Relaxed crystal structures

CdCrF4 (I4/mcm), relaxed in r2SCAN+U:
{"group": "I4/mcm", "cell": {"a": 5.369, "c": 10.562}, "sites": [["Cd", "4a", 0, 0, 0.25], ["Cr", "4d", 0, 0.5, 0], ["F", "16l", 0.188, 0.688, 0.1298]]}

CdCrF4 (P21/c), relaxed in r2SCAN+U:
{"group": "P2_1/c", "cell": {"a": 5.813, "b": 4.94, "c": 6.228, "beta": 108.89}, "sites": [["Cr", "2a", 0, 0, 0], ["Cd", "2d", 0.5, 0, 0.5], ["F", "4e", 0.8452, 0.279, 0.1326], ["F", "4e", 0.3281, 0.1738, 0.1474]]}

ZnCrF4 (C2/m), relaxed in r2SCAN+U:
{"group": "C2/m", "cell": {"a": 6.786, "b": 6.594, "c": 3.288, "beta": 94.77}, "sites": [["Cr", "2a", 0, 0, 0], ["Zn", "2d", 0, 0.5, 0.5], ["F", "4g", 0, 0.3041, 0], ["F", "4i", 0.2095, 0, 0.4567]]}

LiCrF4 (P21/c), relaxed in r2SCAN+U:
{"group": "P2_1/c", "cell": {"a": 5.517, "b": 4.577, "c": 5.481, "beta": 113.95}, "sites": [["Cr", "2a", 0, 0, 0], ["Li", "2d", 0.5, 0, 0.5], ["F", "4e", 0.8559, 0.2789, 0.1705], ["F", "4e", 0.3261, 0.1968, 0.1412]]}

AgCrF4 (P21/c), relaxed in r2SCAN+U:
{"group": "P2_1/c", "cell": {"a": 6.214, "b": 4.927, "c": 5.307, "beta": 103.48}, "sites": [["Cr", "2a", 0, 0, 0], ["Ag", "2d", 0.5, 0, 0.5], ["F", "4e", 0.9182, 0.3177, 0.1695], ["F", "4e", 0.2971, 0.1126, 0.0604]]}

CrSnF4 (I4/mcm), relaxed in r2SCAN+U:
{"group": "I4/mcm", "cell": {"a": 5.681, "c": 10.939}, "sites": [["Sn", "4a", 0, 0, 0.25], ["Cr", "4d", 0, 0.5, 0], ["F", "16l", 0.1773, 0.6773, 0.1249]]}

InCrF3 (I4/mcm), relaxed in r2SCAN+U:
{"group": "I4/mcm", "cell": {"a": 6.192, "c": 8.004}, "sites": [["In", "4a", 0, 0, 0.25], ["Cr", "4d", 0, 0.5, 0], ["F", "4b", 0, 0.5, 0.25], ["F", "8h", 0.2254, 0.7254, 0]]}
